Relaxed structures from a DFT study of these cases:
- Mo(CO)6 adsorbed on a full inhibitor layer of acetic acid (bound by AcOH + OH* → C2H3O2* + H2O; 3.4 per nm²), less one molecule per cell, on amorphous SiO2 with 4.1 OH per nm²
- the reaction Mo(CO)6 → Mo(CO)5* + CO at a full inhibitor layer of acetic acid (bound by AcOH + OH* → C2H3O2* + H2O; 3.4 per nm²), less one molecule per cell, on amorphous SiO2 with 4.1 OH per nm²
- the reaction [C2H3O2]* + Mo(CO)6 → [C2H3O2]Mo(CO)5* + CO at a full inhibitor layer of acetic acid (bound by AcOH + OH* → C2H3O2* + H2O; 3.4 per nm²), less one molecule per cell, on amorphous SiO2 with 4.1 OH per nm²
- the reaction Mo(CO)6 → Mo(CO)5* + CO at a full inhibitor layer of acetic acid (bound by AcOH + OH* → C2H3O2* + H2O; 3.4 per nm²) on amorphous SiO2 with 4.1 OH per nm²
- Mo(CO)6 adsorbed on a full inhibitor layer of acetic acid (bound by AcOH + OH* → C2H3O2* + H2O; 3.4 per nm²) on amorphous SiO2 with 4.1 OH per nm²
- the reaction [C2H3O2]* + Mo(CO)6 → [C2H3O2]Mo(CO)5* + CO at a full inhibitor layer of acetic acid (bound by AcOH + OH* → C2H3O2* + H2O; 3.4 per nm²) on amorphous SiO2 with 4.1 OH per nm²

They can include metastable forms and reference structures, such as a clean host or a free molecule. Learned potentials proposed many of the starting structures, and made any amorphous part.

A slab (C16H22MoO71Si29), relaxed in r2SCAN+rVV10 with the first 34 atoms held:
139
Lattice="12.0481 0 0 -0.1842 12.0409 0 0 0 27.5" pbc="T T F"
H 6.495 8.504 6
H 1.397 2.37 6.221
H 5.891 4.253 6.189
H 11.44 11.547 6.235
O 0.269 11.591 6.618
O 0.771 2.226 6.933
O 8.161 3.645 7.092
H 10.633 4.226 7.212
Si 6.606 3.958 7.436
Si 6.571 8.685 7.449
Si 0.771 0.764 7.654
O 7.192 10.182 7.743
H 2.94 4.14 7.884
Si 9.444 3.98 8.027
O 5.941 2.668 8.148
O 7.549 7.546 8.092
O 5.076 8.57 8.086
O 2.237 0.405 8.21
O 6.488 5.182 8.481
O 9.145 0.083 8.704
O 11.695 0.874 8.784
O 9.067 5.368 8.81
O 3.884 10.753 8.875
O 9.703 2.679 8.951
Si 7.654 6.183 8.968
Si 7.948 10.878 9
Si 3.326 0.06 9.347
Si 10.2 1.178 9.301
Si 4.285 9.267 9.312
O 8.806 9.659 9.647
O 2.968 8.441 9.835
O 6.863 11.426 10.101
O 5.329 9.28 10.562
O 2.308 11.819 10.685
Si 3.003 4.294 9.33
O 2.997 5.889 9.473
O 4.473 1.163 9.658
Si 5.355 2.518 9.658
O 4.376 3.748 9.989
O 1.796 3.572 10.138
O 7.304 6.458 10.516
Si 2.841 7.023 10.582
O 6.539 2.633 10.774
O 10.338 1.106 10.908
Si 9.194 9.48 11.217
O 1.406 6.785 11.303
O 10.674 10.011 11.5
O 11.744 3.277 11.579
O 4.133 7.033 11.582
Si 1.318 3.307 11.668
O 9.011 7.966 11.731
Si 7.105 11.491 11.707
O 9.045 3.178 11.772
Si 10.461 2.37 11.929
Si 7.672 7.082 11.949
Si 4.973 8.397 11.922
Si 7.602 2.458 11.978
Si 1.998 0.284 12.136
O 7.924 0.878 12.081
O 8.17 10.364 12.091
O 1.971 1.917 12.215
O 0.305 11.815 12.307
O 6.411 7.946 12.519
O 1.754 4.572 12.612
O 5.857 11.303 12.725
Si 1.211 6.102 12.777
Si 11.413 10.622 12.8
O 4.007 9.241 12.897
O 7.99 5.921 13.015
O 2.759 11.586 13.22
O 10.725 1.833 13.429
O 11.746 6.066 13.39
O 0.212 9.375 13.376
O 7.053 2.848 13.461
O 1.946 7.225 13.708
H 5.392 5.322 13.814
O 10.335 11.263 13.863
Si 3.349 10.274 13.963
Si 1.141 8.488 14.366
Si 5.878 11.38 14.361
Si 10.237 0.711 14.466
Si 8.536 5.711 14.517
O 9.169 4.234 14.624
H 4.094 6.154 14.723
Si 7.341 1.954 14.794
C 5.053 5.65 14.8
O 7.204 10.464 14.822
O 6.164 0.856 14.855
O 8.713 1.093 14.854
Si 11.285 6.503 14.897
O 9.701 6.801 14.874
O 2.272 9.5 14.899
O 4.529 10.757 14.944
O 0.992 0.287 15.209
H 4.954 4.75 15.412
C 6.072 6.55 15.411
O 0.082 7.804 15.402
H 9.432 3.919 15.513
O 1.589 4.931 15.522
O 7.31 5.951 15.569
O 5.895 7.671 15.795
H 9.373 9.594 15.815
O 10.981 0.773 15.945
O 11.481 5.292 16.011
C 0.224 0.393 16.131
O 7.086 2.853 16.146
C 7.401 10.325 16.133
C 0.624 4.669 16.199
H 8.227 8.445 16.501
C 8.556 9.488 16.527
O 6.631 10.888 16.898
O 9.077 3.277 17.097
H 11.722 3.062 17.209
C 7.867 3.247 17.172
H 1.475 3.075 17.315
C 0.569 3.676 17.307
H 8.867 9.735 17.54
C 0.54 0.096 17.558
H 1.614 0.141 17.716
H 0.017 11.118 17.771
O 3.244 9.181 17.939
O 4.086 1.477 17.981
C 3.831 5.851 17.984
H 6.508 4.571 18.078
H 0.008 0.764 18.233
C 4.139 9.827 18.238
C 4.76 0.592 18.268
H 0.477 4.214 18.253
O 2.77 6.034 18.312
C 7.075 3.678 18.354
H 6.347 2.913 18.622
Mo 5.668 11.029 18.903
H 7.734 3.896 19.188
C 7.328 0.202 19.618
C 6.63 9.367 19.613
O 8.13 0.895 20.057
O 7.122 8.432 20.056
C 4.751 11.173 20.627
O 4.204 11.258 21.64

A slab (C15H22MoO70Si29), relaxed in r2SCAN+rVV10 with the first 34 atoms held:
137
Lattice="12.0481 0 0 -0.1842 12.0409 0 0 0 27.5" pbc="T T F"
H 6.495 8.504 6
H 1.397 2.37 6.221
H 5.891 4.253 6.189
H 11.44 11.547 6.235
O 0.269 11.591 6.618
O 0.771 2.226 6.933
O 8.161 3.645 7.092
H 10.633 4.226 7.212
Si 6.606 3.958 7.436
Si 6.571 8.685 7.449
Si 0.771 0.764 7.654
O 7.192 10.182 7.743
H 2.94 4.14 7.884
Si 9.444 3.98 8.027
O 5.941 2.668 8.148
O 7.549 7.546 8.092
O 5.076 8.57 8.086
O 2.237 0.405 8.21
O 6.488 5.182 8.481
O 9.145 0.083 8.704
O 11.695 0.874 8.784
O 9.067 5.368 8.81
O 3.884 10.753 8.875
O 9.703 2.679 8.951
Si 7.654 6.183 8.968
Si 7.948 10.878 9
Si 3.326 0.06 9.347
Si 10.2 1.178 9.301
Si 4.285 9.267 9.312
O 8.806 9.659 9.647
O 2.968 8.441 9.835
O 6.863 11.426 10.101
O 5.329 9.28 10.562
O 2.308 11.819 10.685
Si 3.003 4.295 9.33
O 2.995 5.889 9.473
O 4.473 1.164 9.658
Si 5.355 2.518 9.659
O 4.376 3.749 9.989
O 1.796 3.573 10.138
O 7.305 6.459 10.516
Si 2.84 7.024 10.583
O 6.538 2.633 10.776
O 10.337 1.106 10.908
Si 9.195 9.48 11.217
O 1.406 6.786 11.306
O 10.675 10.01 11.498
O 11.744 3.277 11.578
O 4.132 7.032 11.582
Si 1.318 3.307 11.668
O 9.01 7.966 11.733
Si 7.105 11.491 11.707
O 9.044 3.177 11.77
Si 10.46 2.371 11.928
Si 4.972 8.397 11.922
Si 7.601 2.458 11.98
Si 7.671 7.082 11.95
Si 1.999 0.285 12.137
O 7.922 0.878 12.083
O 8.172 10.366 12.09
O 1.973 1.918 12.215
O 0.305 11.818 12.303
O 6.409 7.947 12.519
O 1.751 4.573 12.614
O 5.855 11.3 12.722
Si 1.21 6.103 12.779
Si 11.415 10.624 12.796
O 4.003 9.239 12.896
O 7.985 5.921 13.017
O 2.759 11.585 13.221
O 10.726 1.833 13.427
O 11.744 6.07 13.391
O 0.22 9.379 13.37
O 7.058 2.847 13.465
O 1.944 7.226 13.712
H 5.253 5.355 13.946
O 10.341 11.263 13.862
Si 3.35 10.273 13.964
Si 1.141 8.491 14.365
Si 5.882 11.374 14.358
Si 10.243 0.711 14.465
Si 8.545 5.695 14.51
O 9.201 4.227 14.599
Si 7.344 1.947 14.794
O 7.218 10.469 14.805
O 6.167 0.85 14.853
O 8.718 1.089 14.855
C 5.003 5.72 14.946
H 4.075 6.283 14.919
Si 11.28 6.51 14.897
O 9.693 6.801 14.874
O 2.273 9.5 14.902
O 4.534 10.75 14.943
O 0.999 0.308 15.204
O 0.074 7.814 15.398
H 9.453 3.909 15.491
O 1.585 4.938 15.523
C 6.123 6.562 15.455
H 4.89 4.835 15.576
O 7.311 5.864 15.568
H 9.426 9.662 15.749
O 6.058 7.712 15.785
O 10.986 0.778 15.944
O 11.48 5.306 16.018
C 0.232 0.41 16.128
C 7.444 10.344 16.112
O 7.089 2.84 16.151
C 0.624 4.685 16.207
H 8.343 8.507 16.523
C 8.639 9.559 16.494
O 6.664 10.881 16.886
O 9.08 3.311 17.078
H 11.72 3.098 17.25
C 7.87 3.275 17.157
H 1.475 3.096 17.329
C 0.574 3.704 17.327
H 8.978 9.859 17.484
C 0.557 0.123 17.556
H 1.631 0.185 17.712
H 0.052 11.14 17.772
H 6.121 4.098 18.066
H 0.014 0.783 18.23
O 4.339 1.523 18.232
O 3.36 9.26 18.162
H 0.501 4.253 18.269
C 7.091 3.699 18.353
C 4.291 9.872 18.42
C 5.009 0.619 18.462
H 7.665 4.419 18.929
H 6.914 2.819 18.976
Mo 5.914 11.008 18.977
C 7.692 0.1 19.551
C 6.876 9.304 19.568
O 8.577 0.743 19.901
O 7.378 8.346 19.947
C 5.178 11.156 20.789
O 4.742 11.245 21.853

A slab (C14H20MoO70Si29), relaxed in r2SCAN+rVV10 with the first 34 atoms held:
134
Lattice="12.0481 0 0 -0.1842 12.0409 0 0 0 30" pbc="T T F"
H 6.495 8.504 6
H 1.397 2.37 6.221
H 5.891 4.253 6.189
H 11.44 11.547 6.236
O 0.269 11.591 6.618
O 0.771 2.226 6.933
O 8.161 3.645 7.092
H 10.633 4.226 7.212
Si 6.606 3.958 7.436
Si 6.571 8.685 7.449
Si 0.771 0.764 7.654
O 7.192 10.182 7.744
H 2.94 4.14 7.884
Si 9.444 3.98 8.027
O 5.941 2.668 8.148
O 7.549 7.546 8.092
O 5.076 8.57 8.086
O 2.237 0.405 8.21
O 6.488 5.182 8.481
O 9.145 0.083 8.704
O 11.695 0.874 8.784
O 9.067 5.368 8.81
O 3.884 10.753 8.875
O 9.703 2.679 8.951
Si 7.654 6.183 8.968
Si 7.948 10.878 9.001
Si 3.326 0.06 9.346
Si 10.2 1.178 9.301
Si 4.285 9.267 9.312
O 8.806 9.659 9.647
O 2.968 8.441 9.835
O 6.863 11.426 10.101
O 5.329 9.28 10.562
O 2.308 11.819 10.685
Si 3.007 4.301 9.327
O 3.026 5.896 9.469
O 4.473 1.161 9.661
Si 5.354 2.518 9.657
O 4.371 3.743 9.99
O 1.79 3.593 10.131
O 7.311 6.456 10.522
Si 2.848 7.024 10.581
O 6.539 2.647 10.766
O 10.346 1.105 10.904
Si 9.188 9.48 11.221
O 1.411 6.769 11.289
O 10.669 10.013 11.5
O 11.742 3.288 11.573
O 4.126 7.05 11.598
O 9.051 3.185 11.748
Si 1.313 3.323 11.66
O 9.003 7.967 11.744
Si 7.102 11.495 11.711
Si 10.463 2.371 11.922
Si 4.971 8.412 11.928
Si 7.611 2.464 11.958
Si 7.666 7.078 11.964
Si 1.987 0.298 12.122
O 7.924 0.885 12.051
O 8.17 10.369 12.097
O 1.965 1.927 12.201
O 0.3 11.828 12.326
O 6.404 7.952 12.525
O 1.767 4.571 12.617
O 5.862 11.315 12.742
Si 1.231 6.106 12.772
Si 11.414 10.616 12.799
O 4.009 9.283 12.891
O 7.974 5.923 13.043
O 0.236 9.371 13.348
O 2.713 11.621 13.251
O 10.726 1.819 13.407
O 7.074 2.851 13.447
O 11.767 6.062 13.382
O 1.968 7.244 13.683
O 10.385 11.256 13.893
Si 3.342 10.304 13.959
H 5.305 6.158 14.108
H 5.599 4.438 14.249
Si 1.15 8.488 14.352
Si 5.874 11.407 14.383
Si 10.266 0.709 14.483
Si 8.566 5.677 14.522
O 9.224 4.203 14.561
O 6.136 0.897 14.842
O 8.698 1.025 14.773
Si 7.365 1.928 14.76
C 5.255 5.316 14.798
Si 11.311 6.486 14.893
O 9.725 6.768 14.878
O 2.27 9.516 14.896
O 7.128 10.463 14.89
O 4.492 10.83 14.95
H 4.233 5.168 15.137
H 9.534 3.875 15.425
O 0.098 7.795 15.387
O 1.667 5.074 15.535
O 7.443 5.897 15.686
O 5.047 8.183 15.743
H 9.384 9.523 15.667
O 11.071 0.841 15.877
O 11.533 5.258 15.992
C 6.143 5.569 15.97
O 7.244 2.825 16.135
C 0.714 4.71 16.183
C 7.534 10.434 16.191
H 8.178 8.427 16.313
C 8.605 9.427 16.423
H 10.663 1.454 16.503
H 0.603 2.676 16.681
C 4.624 8.413 16.782
O 9.306 2.931 17.008
O 7.04 11.154 17.024
O 5.803 5.539 17.121
C 8.099 2.9 17.174
C 0.731 3.628 17.206
H 9.014 9.54 17.423
H 1.701 3.612 17.695
O 1.017 9.502 17.82
H 11.969 3.738 17.922
C 2.081 9.216 18.118
C 7.406 2.972 18.482
H 6.751 3.847 18.475
O 4.551 11.898 18.515
H 6.768 2.093 18.592
C 4.403 10.768 18.561
Mo 3.997 8.751 18.693
C 3.458 6.772 18.826
O 3.106 5.689 18.9
C 5.937 8.337 19.236
H 8.127 3.034 19.291
O 7.024 8.116 19.504
C 3.488 9.002 20.668
O 3.222 9.128 21.771

A slab (C14H20MoO70Si29), relaxed in r2SCAN+rVV10 with the first 34 atoms held:
134
Lattice="12.0481 0 0 -0.1842 12.0409 0 0 0 30" pbc="T T F"
H 6.495 8.504 6
H 1.397 2.37 6.221
H 5.891 4.253 6.189
H 11.44 11.547 6.236
O 0.269 11.591 6.618
O 0.771 2.226 6.933
O 8.161 3.645 7.092
H 10.633 4.226 7.212
Si 6.606 3.958 7.436
Si 6.571 8.685 7.449
Si 0.771 0.764 7.654
O 7.192 10.182 7.744
H 2.94 4.14 7.884
Si 9.444 3.98 8.027
O 5.941 2.668 8.148
O 7.549 7.546 8.092
O 5.076 8.57 8.086
O 2.237 0.405 8.21
O 6.488 5.182 8.481
O 9.145 0.083 8.704
O 11.695 0.874 8.784
O 9.067 5.368 8.81
O 3.884 10.753 8.875
O 9.703 2.679 8.951
Si 7.654 6.183 8.968
Si 7.948 10.878 9.001
Si 3.326 0.06 9.346
Si 10.2 1.178 9.301
Si 4.285 9.267 9.312
O 8.806 9.659 9.647
O 2.968 8.441 9.835
O 6.863 11.426 10.101
O 5.329 9.28 10.562
O 2.308 11.819 10.685
Si 3.002 4.299 9.327
O 3.005 5.893 9.475
O 4.472 1.163 9.662
Si 5.351 2.521 9.656
O 4.37 3.747 9.988
O 1.789 3.576 10.126
O 7.312 6.458 10.522
Si 2.842 7.025 10.585
O 6.536 2.653 10.765
O 10.339 1.1 10.904
Si 9.192 9.482 11.221
O 1.407 6.784 11.302
O 10.676 10.01 11.501
O 11.742 3.277 11.568
O 4.128 7.045 11.592
O 9.05 3.183 11.744
Si 1.313 3.315 11.656
O 9.004 7.971 11.744
Si 7.102 11.494 11.71
Si 10.46 2.367 11.921
Si 4.971 8.409 11.925
Si 7.607 2.469 11.958
Si 7.667 7.08 11.963
Si 1.994 0.295 12.127
O 7.911 0.889 12.056
O 8.179 10.377 12.095
O 1.973 1.925 12.206
O 0.304 11.834 12.327
O 6.405 7.955 12.524
O 1.758 4.573 12.602
O 5.861 11.298 12.736
Si 1.221 6.104 12.779
Si 11.421 10.618 12.798
O 4.004 9.265 12.896
O 7.974 5.926 13.042
O 0.256 9.382 13.345
O 2.718 11.608 13.255
O 10.722 1.818 13.407
O 7.074 2.864 13.446
O 11.752 6.075 13.381
O 1.963 7.233 13.7
O 10.389 11.255 13.892
Si 3.346 10.291 13.966
H 5.628 4.631 14.052
H 5.231 6.334 14.178
Si 1.151 8.487 14.355
Si 5.878 11.403 14.376
Si 10.261 0.707 14.481
O 9.238 4.207 14.549
Si 8.561 5.673 14.522
C 5.237 5.392 14.729
O 6.123 0.9 14.816
O 8.692 1.026 14.766
Si 7.357 1.929 14.752
Si 11.296 6.498 14.894
O 9.708 6.775 14.891
O 2.279 9.502 14.911
O 7.159 10.495 14.885
O 4.511 10.797 14.95
H 4.227 5.141 15.042
H 9.538 3.87 15.413
O 1.627 4.99 15.436
O 0.08 7.813 15.382
O 7.427 5.856 15.682
H 9.449 9.699 15.741
O 11.059 0.836 15.88
C 6.116 5.536 15.926
O 11.529 5.278 15.998
O 5.471 8.28 16.025
O 7.239 2.813 16.135
C 0.697 4.695 16.148
C 7.527 10.497 16.195
H 8.29 8.536 16.352
H 10.66 1.464 16.496
C 8.651 9.561 16.471
H 0.633 2.683 16.75
O 9.309 2.938 16.988
C 4.978 8.438 17.046
O 6.96 11.188 17.007
O 5.754 5.44 17.066
C 8.103 2.907 17.164
C 0.737 3.664 17.224
H 9.017 9.708 17.483
O 2.757 11.398 17.625
H 1.711 3.692 17.707
H 11.979 3.797 17.941
O 1.612 6.904 17.975
C 3.219 10.448 18.056
C 2.487 7.582 18.261
C 7.426 3.005 18.478
H 6.789 3.893 18.469
H 6.772 2.14 18.605
Mo 4.067 8.746 18.848
H 8.156 3.06 19.279
C 4.956 7.06 19.62
C 5.666 9.842 19.551
O 6.543 10.419 19.995
O 5.443 6.133 20.075
C 3.098 9.088 20.626
O 2.554 9.282 21.612

A slab (C14H20MoO70Si29), relaxed in r2SCAN+rVV10 with the first 34 atoms held:
134
Lattice="12.0481 0 0 -0.1842 12.0409 0 0 0 30" pbc="T T F"
H 6.495 8.504 6
H 1.397 2.37 6.221
H 5.891 4.253 6.189
H 11.44 11.547 6.235
O 0.269 11.591 6.618
O 0.771 2.226 6.933
O 8.161 3.645 7.092
H 10.633 4.226 7.212
Si 6.606 3.958 7.436
Si 6.571 8.685 7.449
Si 0.771 0.764 7.654
O 7.192 10.182 7.744
H 2.94 4.14 7.884
Si 9.444 3.98 8.027
O 5.941 2.668 8.148
O 7.549 7.546 8.092
O 5.076 8.57 8.086
O 2.237 0.405 8.21
O 6.488 5.182 8.481
O 9.145 0.083 8.704
O 11.695 0.874 8.784
O 9.067 5.368 8.81
O 3.884 10.753 8.875
O 9.703 2.679 8.951
Si 7.654 6.183 8.968
Si 7.948 10.878 9.001
Si 3.326 0.06 9.346
Si 10.2 1.178 9.301
Si 4.285 9.267 9.312
O 8.806 9.659 9.647
O 2.968 8.441 9.835
O 6.863 11.426 10.101
O 5.329 9.28 10.562
O 2.308 11.819 10.685
Si 2.999 4.299 9.328
O 3.004 5.894 9.466
O 4.473 1.163 9.664
Si 5.353 2.523 9.659
O 4.366 3.747 9.986
O 1.787 3.587 10.138
O 7.308 6.469 10.513
Si 2.848 7.023 10.581
O 6.533 2.665 10.775
O 10.336 1.098 10.906
Si 9.203 9.491 11.216
O 1.415 6.777 11.302
O 10.689 10.019 11.483
O 11.743 3.267 11.582
O 4.138 7.036 11.58
Si 1.314 3.312 11.667
O 9.017 7.979 11.733
Si 7.107 11.496 11.712
O 9.05 3.181 11.767
Si 10.457 2.359 11.932
Si 7.684 7.081 11.949
Si 4.986 8.392 11.922
Si 7.599 2.48 11.976
Si 2.004 0.295 12.128
O 7.897 0.897 12.056
O 8.195 10.388 12.095
O 1.982 1.923 12.208
O 0.316 11.831 12.348
O 6.423 7.947 12.521
O 1.75 4.567 12.623
Si 1.224 6.102 12.778
Si 11.427 10.61 12.791
O 5.88 11.283 12.755
O 4.022 9.244 12.903
O 8.042 5.906 12.984
O 2.744 11.596 13.234
O 0.253 9.363 13.331
O 10.719 1.808 13.42
O 11.756 6.075 13.388
O 7.076 2.868 13.471
O 1.968 7.226 13.702
O 10.387 11.233 13.884
Si 3.357 10.28 13.953
Si 1.155 8.483 14.346
Si 5.878 11.404 14.391
Si 10.256 0.682 14.479
Si 8.55 5.723 14.497
O 9.16 4.242 14.656
O 6.115 0.902 14.829
O 8.683 0.995 14.751
Si 7.362 1.924 14.767
Si 11.288 6.515 14.891
O 9.704 6.815 14.871
O 2.272 9.514 14.899
O 7.126 10.484 14.956
O 4.508 10.788 14.955
O 7.192 6.052 15.392
O 0.094 7.812 15.385
H 9.505 3.97 15.524
O 2.246 1.229 15.646
O 1.626 5.029 15.588
O 11.05 0.775 15.887
H 9.465 9.745 15.899
O 11.492 5.312 16.013
O 7.286 2.755 16.194
C 0.667 4.786 16.276
H 8.259 8.541 16.267
C 7.53 10.533 16.256
H 10.646 1.414 16.492
C 8.603 9.54 16.536
C 2.257 0.67 16.639
C 7.133 5.878 16.729
H 5.046 5.518 16.798
O 9.386 2.762 16.985
H 5.491 7.197 17.01
O 7.052 11.309 17.047
C 8.189 2.72 17.196
C 5.776 6.177 17.272
H 11.896 3.186 17.405
O 8.093 5.514 17.368
C 0.651 3.917 17.486
O 11.741 9.877 17.465
H 1.614 3.43 17.611
H 8.892 9.578 17.581
O 4.254 9.555 17.674
C 0.562 10.53 17.809
C 3.493 10.373 17.899
H 0.421 4.528 18.361
H 5.765 6.049 18.351
C 7.571 2.604 18.539
Mo 2.069 11.757 18.474
H 6.686 3.231 18.608
H 7.246 1.565 18.656
C 3.699 1.018 19.113
C 0.783 0.945 19.178
H 8.295 2.857 19.308
O 4.484 1.768 19.472
O 11.986 1.586 19.607
C 2.069 10.837 20.301
O 2.068 10.326 21.323

A slab (C8H20O64Si29), relaxed in r2SCAN+rVV10 with the first 34 atoms held:
121
Lattice="12.0481 0 0 -0.1842 12.0409 0 0 0 27.5" pbc="T T F"
H 6.495 8.504 6
H 1.397 2.37 6.221
H 5.891 4.253 6.189
H 11.44 11.547 6.235
O 0.269 11.591 6.618
O 0.771 2.226 6.933
O 8.161 3.645 7.092
H 10.633 4.226 7.212
Si 6.606 3.958 7.436
Si 6.571 8.685 7.449
Si 0.771 0.764 7.654
O 7.192 10.182 7.743
H 2.94 4.14 7.884
Si 9.444 3.98 8.027
O 5.941 2.668 8.148
O 7.549 7.546 8.092
O 5.076 8.57 8.086
O 2.237 0.405 8.21
O 6.488 5.182 8.481
O 9.145 0.083 8.704
O 11.695 0.874 8.784
O 9.067 5.368 8.81
O 3.884 10.753 8.875
O 9.703 2.679 8.951
Si 7.654 6.183 8.968
Si 7.948 10.878 9
Si 3.326 0.06 9.347
Si 10.2 1.178 9.301
Si 4.285 9.267 9.312
O 8.806 9.659 9.647
O 2.968 8.441 9.835
O 6.863 11.426 10.101
O 5.329 9.28 10.562
O 2.308 11.819 10.685
Si 3.006 4.298 9.328
O 3.015 5.893 9.47
O 4.472 1.163 9.66
Si 5.354 2.519 9.657
O 4.373 3.746 9.989
O 1.793 3.576 10.127
O 7.323 6.442 10.523
Si 2.846 7.024 10.581
O 6.539 2.647 10.765
O 10.344 1.101 10.904
Si 9.192 9.476 11.221
O 1.409 6.774 11.289
O 10.672 10.012 11.502
O 11.742 3.283 11.567
O 4.126 7.046 11.593
Si 1.314 3.313 11.657
O 9.011 7.962 11.742
Si 7.106 11.493 11.713
O 9.05 3.178 11.751
Si 10.464 2.366 11.924
Si 4.972 8.409 11.924
Si 7.607 2.466 11.962
Si 7.67 7.075 11.961
Si 1.996 0.288 12.131
O 7.92 0.887 12.052
O 8.171 10.363 12.101
O 1.965 1.919 12.206
O 0.311 11.814 12.339
O 6.416 7.963 12.488
O 1.766 4.568 12.604
Si 1.231 6.102 12.769
Si 11.416 10.607 12.806
O 5.881 11.311 12.765
O 4.015 9.275 12.894
O 7.955 5.933 13.058
O 2.733 11.612 13.255
O 10.744 1.806 13.403
O 7.055 2.857 13.447
O 11.765 6.064 13.375
O 0.23 9.359 13.357
O 1.969 7.235 13.685
O 10.379 11.246 13.894
Si 3.355 10.29 13.97
H 5.585 4.835 14.12
H 5.3 6.566 14.263
Si 1.156 8.48 14.356
Si 5.882 11.406 14.405
Si 10.262 0.701 14.478
O 9.28 4.203 14.485
Si 8.575 5.66 14.518
O 8.704 1.059 14.754
Si 7.364 1.943 14.761
C 5.252 5.619 14.802
O 6.141 0.9 14.873
Si 11.308 6.485 14.885
O 9.723 6.769 14.876
O 2.272 9.51 14.897
O 4.509 10.806 14.963
H 4.232 5.436 15.129
O 7.169 10.651 15.089
H 9.621 3.866 15.33
O 6.444 8.532 15.262
O 0.1 7.787 15.391
O 1.645 5.02 15.478
C 7.249 9.373 15.557
O 7.497 5.757 15.732
O 11.062 0.831 15.877
H 9.345 9.379 15.873
O 11.527 5.251 15.983
C 6.15 5.721 15.988
O 7.252 2.839 16.144
C 0.698 4.678 16.144
C 8.434 9.198 16.448
H 10.671 1.489 16.468
H 0.667 2.639 16.644
H 8.445 8.193 16.86
O 9.345 2.951 16.957
C 8.142 3.034 17.133
O 5.789 5.77 17.13
C 0.722 3.597 17.17
H 8.401 9.946 17.242
H 1.675 3.628 17.695
H 11.93 3.669 17.856
H 7.015 4.37 18.292
C 7.499 3.396 18.421
H 6.708 2.683 18.655
H 8.241 3.437 19.213

A slab (C14H20MoO70Si29), relaxed in r2SCAN+rVV10 with the first 34 atoms held:
134
Lattice="12.0481 0 0 -0.1842 12.0409 0 0 0 30" pbc="T T F"
H 6.495 8.504 6
H 1.397 2.37 6.221
H 5.891 4.253 6.189
H 11.44 11.547 6.235
O 0.269 11.591 6.618
O 0.771 2.226 6.933
O 8.161 3.645 7.092
H 10.633 4.226 7.212
Si 6.606 3.958 7.436
Si 6.571 8.685 7.449
Si 0.771 0.764 7.654
O 7.192 10.182 7.744
H 2.94 4.14 7.884
Si 9.444 3.98 8.027
O 5.941 2.668 8.148
O 7.549 7.546 8.092
O 5.076 8.57 8.086
O 2.237 0.405 8.21
O 6.488 5.182 8.481
O 9.145 0.083 8.704
O 11.695 0.874 8.784
O 9.067 5.368 8.81
O 3.884 10.753 8.875
O 9.703 2.679 8.951
Si 7.654 6.183 8.968
Si 7.948 10.878 9.001
Si 3.326 0.06 9.346
Si 10.2 1.178 9.301
Si 4.285 9.267 9.312
O 8.806 9.659 9.647
O 2.968 8.441 9.835
O 6.863 11.426 10.101
O 5.329 9.28 10.562
O 2.308 11.819 10.685
Si 3.002 4.298 9.328
O 3.008 5.891 9.488
O 4.473 1.161 9.663
Si 5.352 2.52 9.655
O 4.37 3.745 9.989
O 1.79 3.567 10.118
O 7.32 6.449 10.521
Si 2.841 7.029 10.592
O 6.541 2.651 10.757
O 10.337 1.093 10.904
Si 9.195 9.482 11.222
O 1.405 6.792 11.306
O 10.671 10.023 11.513
Si 1.31 3.313 11.65
O 11.74 3.275 11.558
O 4.123 7.058 11.605
O 9.052 3.173 11.747
O 9.017 7.967 11.739
Si 7.101 11.491 11.71
Si 10.463 2.36 11.924
Si 4.985 8.409 11.928
Si 7.603 2.473 11.958
Si 7.68 7.074 11.958
Si 1.998 0.294 12.129
O 7.893 0.888 12.068
O 8.171 10.368 12.101
O 1.965 1.922 12.204
O 0.324 11.807 12.362
O 6.427 7.962 12.496
O 1.76 4.573 12.587
O 5.86 11.283 12.745
Si 1.22 6.101 12.779
Si 11.411 10.609 12.826
O 4.049 9.281 12.92
O 7.972 5.924 13.041
O 2.756 11.625 13.249
O 10.743 1.808 13.403
O 7.059 2.889 13.435
O 11.752 6.067 13.38
O 0.218 9.354 13.376
O 1.963 7.226 13.704
O 10.375 11.26 13.907
H 5.639 4.906 13.992
Si 3.349 10.294 13.959
H 5.089 6.556 14.295
Si 1.147 8.47 14.37
Si 5.898 11.409 14.375
Si 10.259 0.718 14.493
O 9.243 4.201 14.532
Si 8.555 5.665 14.522
Si 7.363 1.973 14.749
C 5.208 5.567 14.742
O 6.148 0.909 14.794
O 8.699 1.082 14.762
Si 11.29 6.482 14.894
O 9.705 6.772 14.878
O 2.272 9.517 14.88
O 7.159 10.615 15.047
O 4.496 10.847 14.989
H 4.231 5.207 15.06
O 6.272 8.57 15.324
H 9.554 3.871 15.394
O 1.57 4.891 15.4
O 0.092 7.779 15.404
C 7.144 9.354 15.585
O 7.442 5.81 15.697
O 11.061 0.856 15.887
C 6.09 5.72 15.935
O 11.496 5.256 15.996
H 9.232 9.31 15.953
O 7.186 2.85 16.131
C 0.643 4.624 16.126
H 10.644 1.457 16.518
O 3.745 2.412 16.522
C 8.301 9.14 16.497
H 0.728 2.615 16.742
C 3.932 1.313 16.783
H 8.273 8.133 16.902
O 9.258 2.978 16.989
C 8.053 3.051 17.148
O 5.71 5.781 17.069
C 2.778 7.048 17.138
C 0.667 3.601 17.21
H 8.262 9.881 17.298
C 2.166 10.908 17.372
Mo 4.163 11.433 17.358
O 1.066 10.636 17.518
C 6.091 11.966 17.626
H 1.575 3.735 17.795
H 11.83 3.653 17.837
O 7.351 0.242 17.89
C 4.72 9.57 18.019
O 2.541 6.443 18.059
H 7.037 4.46 18.31
C 7.384 3.426 18.415
O 5.086 8.596 18.492
H 6.497 2.816 18.58
H 8.082 3.346 19.243
C 3.904 11.959 19.211
O 3.936 0.242 20.308
